Relaxed structures: Pnma YF3(111) on Cmce KO(110)

1 cell of YF3(111) on 2 of KO(110), with [01-1] along [1-1-2]; the film is strained by +4.7% and −1.0% in the plane and −1.4% along its normal. The learned potential PET-MAD placed the film on the substrate, for up to three pairs of terminations. DFT then relaxed up to 6 Å on each side of the interface, with the rest of the substrate held and the rest of the film rigid, and the same atoms of each slab alone.

The interface (72 F, 32 K, 32 O and 24 Y atoms), relaxed in r2SCAN+rVV10:
160
Lattice="4.8002 6.4235 0 -4.8002 6.4235 0 0 0 51.2" pbc="T T F"
K -1.098 5.008 6.846
K 3.702 5.008 6.846
O -3.492 5.947 7.004
O 1.308 5.947 7.004
K -0.088 1.607 7.691
K -0.088 8.031 7.691
O -2.578 6.856 7.788
O 2.222 6.856 7.788
O -0.948 3.647 9.195
O -0.948 10.071 9.195
K -3.373 4.822 9.312
K 1.427 4.822 9.312
O -0.088 2.761 10.067
K -2.456 8.04 10.129
K 2.344 8.04 10.129
O -0.088 9.185 10.067
K -0.889 4.818 11.648
K -0.889 11.241 11.648
O -3.279 5.98 11.657
O 1.521 5.98 11.657
K 0.014 1.606 12.519
O -2.396 6.867 12.509
O 2.404 6.867 12.509
K 0.014 8.029 12.519
K -3.202 4.818 14.046
K 1.599 4.818 14.046
O -0.792 3.655 14.056
O -0.792 10.079 14.056
O 0.092 2.768 14.908
K -2.298 8.029 14.917
K 2.502 8.029 14.917
O 0.092 9.192 14.908
K -0.714 4.818 16.445
K -0.714 11.241 16.445
O -3.104 5.98 16.454
O 1.696 5.98 16.454
K 0.189 1.606 17.316
O -2.221 6.867 17.306
O 2.579 6.867 17.306
K 0.189 8.029 17.316
K -3.027 4.818 18.843
K 1.774 4.818 18.843
O -0.617 3.655 18.853
O -0.617 10.079 18.853
O 0.263 2.768 19.666
K -2.024 7.974 19.673
K 2.633 8.005 19.712
O 0.278 9.193 19.691
O -2.922 5.928 21.254
O 1.829 5.925 21.275
K -0.557 11.141 21.312
K -0.644 4.696 21.377
K 0.493 1.594 21.78
O -2.029 6.825 22.07
O 2.766 6.798 22.068
K 0.427 7.91 22.305
O -0.599 10.175 23.676
O -0.346 3.164 23.78
K 1.668 4.866 23.787
K 4.236 6.969 24.205
K -2.008 7.928 24.416
K -2.838 4.1 24.491
O 0.443 2.81 25.002
F 0.297 6.854 25.082
O -0.615 9.956 25.121
F 2.936 5.873 25.836
F -3.463 6.34 25.828
F 2.755 8.431 26.056
F -1.695 4.594 26.811
F 1.169 4.643 26.929
Y 1.329 6.997 26.91
Y -1.375 10.482 26.985
Y -0.267 2.957 27.07
F -2.626 8.577 27.133
F 0.268 8.839 27.649
Y -2.695 6.375 27.814
F 0.483 11.289 28.033
F -0.443 6.329 28.18
F 2.785 5.986 28.316
F 0.185 1.058 28.43
F 2.737 8.692 28.642
F -1.393 9.951 29.23
F 0.414 3.698 29.285
F -2.192 4.796 29.431
Y 0.903 9.754 29.695
F -2.07 7.384 29.855
F 1.014 7.455 29.899
Y 3.336 7.038 30.135
Y -0.35 5.707 30.43
F 1.934 5.254 30.67
F 0.151 11.766 30.731
Y 2.012 2.967 30.87
F 0.359 1.436 31.143
F 2.529 9.021 31.265
F -0.482 9.085 31.344
F 0.091 3.916 31.791
F -2.069 5.31 31.895
F 3.304 6.567 32.343
F 0.288 6.63 32.422
F -2.339 7.808 32.523
Y -4.006 6.293 32.826
F 2.669 3.92 32.933
F 0.883 10.438 33.057
Y -1.629 3.503 33.236
Y -0.505 8.706 33.579
F 1.782 8.195 33.763
F -0.005 1.867 33.884
Y 1.87 5.916 33.991
F 0.203 4.402 34.295
F -2.428 5.58 34.396
F 4.161 5.644 34.474
F -0.066 6.9 34.922
F -2.226 8.294 35.025
F -1.653 3.127 35.474
F 0.132 9.614 35.553
F 2.305 4.368 35.653
Y 0.638 2.853 35.956
F 2.512 6.903 36.064
F -4.074 6.998 36.187
Y -1.786 6.486 36.367
Y -0.662 11.689 36.71
F -3.175 4.755 36.893
F -0.162 4.85 37.015
Y 1.714 8.9 37.121
F 0.046 7.386 37.426
F -2.585 8.564 37.526
F -0.796 2.204 37.605
F -0.223 9.883 38.053
F 2.417 4.854 38.156
F -1.81 6.111 38.604
F -0.025 12.597 38.683
F 2.147 7.352 38.784
Y 0.493 5.843 39.104
F -2.445 3.451 39.208
F 0.596 3.537 39.326
Y -1.914 9.444 39.511
Y -0.812 1.787 39.812
F -3.322 7.699 40.03
F -0.323 7.777 40.169
Y -3.252 5.413 40.284
F -0.059 10.309 40.581
F -0.983 5.104 40.699
F 2.053 5.157 40.713
F 4.485 6.461 41.215
F 2.307 7.827 41.284
F -2.015 9.028 41.709
F -0.132 2.795 41.781
F -2.816 3.885 42.144
F -2.558 6.367 42.426
Y 0.237 8.808 42.441
F 0.269 6.495 42.536
Y 2.816 6.109 42.711
Y -0.862 4.681 42.853
F -0.599 10.776 43.148
Y 1.348 1.989 43.3
F 1.465 4.379 43.311
F -0.225 0.586 43.8
F 1.822 7.912 43.761
F -1.427 8.256 44.06
F -0.386 3.22 44.358

The strained slab of Pnma YF3(111) alone (72 F and 24 Y atoms), relaxed in r2SCAN+rVV10:
96
Lattice="4.8002 6.4235 0 -4.8002 6.4235 0 0 0 32" pbc="T T F"
F 2.849 5.531 6.645
F -0.905 6.901 6.949
F -4.132 7.252 7.237
F 2.703 8.152 7.211
F 1.018 4.347 7.695
Y 1.13 6.745 7.684
F -1.711 4.385 7.848
Y -1.458 10.482 8.13
Y -0.333 2.62 8.274
F -2.562 8.66 8.452
Y -2.549 6.355 8.558
F 0.257 8.792 8.567
F 0.498 11.277 8.837
F 2.616 5.943 9.206
F -0.296 6.122 9.277
F 0.178 0.906 9.703
F 2.801 8.697 9.766
F 0.438 3.567 10.268
F -1.335 10.067 10.282
F -2.255 4.848 10.4
Y 0.932 9.746 10.692
F -1.997 7.379 10.81
F 1.007 7.461 10.949
Y 3.295 6.955 11.171
Y -0.397 5.71 11.467
F 1.892 5.199 11.653
F 0.137 11.713 11.768
Y 1.991 2.896 11.882
F 0.325 1.396 12.217
F 2.508 8.987 12.288
F -0.504 9.051 12.366
F 0.07 3.882 12.814
F -2.091 5.276 12.918
F 3.282 6.534 13.366
F 0.267 6.597 13.445
F -2.36 7.774 13.545
Y -4.027 6.26 13.849
F 2.647 3.886 13.956
F 0.861 10.404 14.079
Y -1.651 3.469 14.259
Y -0.527 8.672 14.602
F 1.761 8.161 14.785
F -0.027 1.833 14.907
Y 1.849 5.882 15.013
F 0.181 4.369 15.318
F -2.45 5.546 15.419
F 4.139 5.611 15.497
F -0.087 6.866 15.945
F -2.248 8.26 16.048
F -1.675 3.093 16.496
F 0.11 9.58 16.575
F 2.283 4.334 16.676
Y 0.616 2.82 16.979
F 2.49 6.87 17.086
F -4.096 6.964 17.21
Y -1.808 6.453 17.389
Y -0.684 11.655 17.733
F -3.196 4.721 17.916
F -0.184 4.816 18.038
Y 1.692 8.866 18.144
F 0.024 7.352 18.449
F -2.607 8.53 18.549
F -0.818 2.171 18.628
F -0.244 9.849 19.076
F 2.396 4.82 19.179
F -1.832 6.077 19.627
F -0.047 12.563 19.706
F 2.126 7.318 19.806
Y 0.471 5.809 20.127
F -2.467 3.417 20.231
F 0.574 3.503 20.348
Y -1.936 9.41 20.534
Y -0.834 1.753 20.835
F -3.344 7.665 21.053
F -0.345 7.744 21.192
Y -3.274 5.38 21.307
F -0.081 10.275 21.604
F -1.005 5.071 21.722
F 2.031 5.123 21.735
F 4.463 6.427 22.238
F 2.285 7.793 22.307
F -2.037 8.994 22.732
F -0.154 2.761 22.804
F -2.837 3.851 23.167
F -2.58 6.333 23.449
Y 0.215 8.774 23.464
F 0.247 6.461 23.558
Y 2.794 6.075 23.734
Y -0.883 4.647 23.876
F -0.621 10.742 24.171
Y 1.326 1.955 24.323
F 1.443 4.346 24.334
F -0.247 0.552 24.823
F 1.801 7.878 24.784
F -1.449 8.222 25.083
F -0.408 3.186 25.381
